Relaxed point defects in CuGe12Si16P3 (P1)

Each is one defect in a periodic cell, named by the atoms that it adds and removes. Nearby atoms may have rearranged, and its site needn't be the most stable one. Unless it was free, the lattice is the bulk crystal's, which may come from another functional.

One interstitial Na atom (Cu2Ge24NaP6Si32), relaxed in r2SCAN with the lattice free:
65
Lattice="3.347 -9.7493 -0.0197 5.6291 -1.1837 -10.1847 14.5542 -18.274 10.1361" pbc="T T T"
Si 6.622 -5.476 -9.248
Ge 7.791 -5.11 -7.178
Ge 11.071 -12.459 -6.707
Si 8.778 -11.762 -6.546
Si 8.832 -9.439 -6.227
Ge 6.588 -8.645 -5.926
Si 6.631 -6.284 -5.425
Si 4.383 -3.14 -4.755
Si 12.252 -12.124 -4.629
Si 15.573 -19.586 -4.199
Ge 9.87 -9.12 -4.129
Ge 13.286 -16.416 -3.553
Si 11.039 -15.66 -3.367
Ge 11.047 -13.294 -2.881
Si 8.784 -12.49 -2.728
Ge 16.891 -19.294 -2.099
Ge 8.916 -10.229 -2.058
Ge 6.603 -9.514 -2.053
Na 14.453 -18.382 -1.887
Ge 16.771 -16.787 -1.564
Ge 6.624 -7.099 -1.541
Ge 14.396 -15.84 -1.342
Ge 4.302 -6.282 -1.344
Ge 17.818 -23.226 -0.913
Ge 4.366 -3.88 -0.895
P 12.178 -12.784 -0.746
P 2.106 -3.065 -0.723
P 15.561 -20.289 -0.239
P 5.441 -10.55 -0.237
Cu 3.376 -9.736 -0.006
Cu 10.04 -9.79 0.059
P 13.317 -17.212 0.353
P 3.24 -7.517 0.355
Si 21.289 -26.096 0.46
Si 11.169 -16.37 0.471
Si 11.076 -14.028 0.915
Si 18.956 -22.926 1.169
Si 8.848 -13.232 1.163
Si 19.023 -20.609 1.512
Si 8.893 -10.933 1.594
Si 16.787 -19.93 1.692
Si 6.676 -10.208 1.699
Si 16.688 -17.575 2.1
Si 6.597 -7.852 2.124
Si 14.45 -16.776 2.292
Si 4.361 -7.048 2.294
Si 17.849 -24.222 2.786
Si 7.761 -14.501 2.806
Ge 12.248 -13.655 2.984
Ge 15.541 -21.003 3.462
Si 13.25 -20.3 3.635
Si 13.322 -17.979 3.99
Ge 11.063 -17.194 4.228
Si 11.1 -14.833 4.744
Ge 18.943 -23.756 4.87
Ge 8.858 -14.02 4.887
Si 8.854 -11.68 5.42
Si 16.718 -20.648 5.539
Si 20.021 -28.106 5.984
Ge 14.413 -17.614 6.078
Ge 17.79 -24.998 6.629
Si 15.551 -24.2 6.786
Ge 15.533 -21.836 7.286
Si 13.286 -20.99 7.427
Ge 13.592 -18.728 8.085
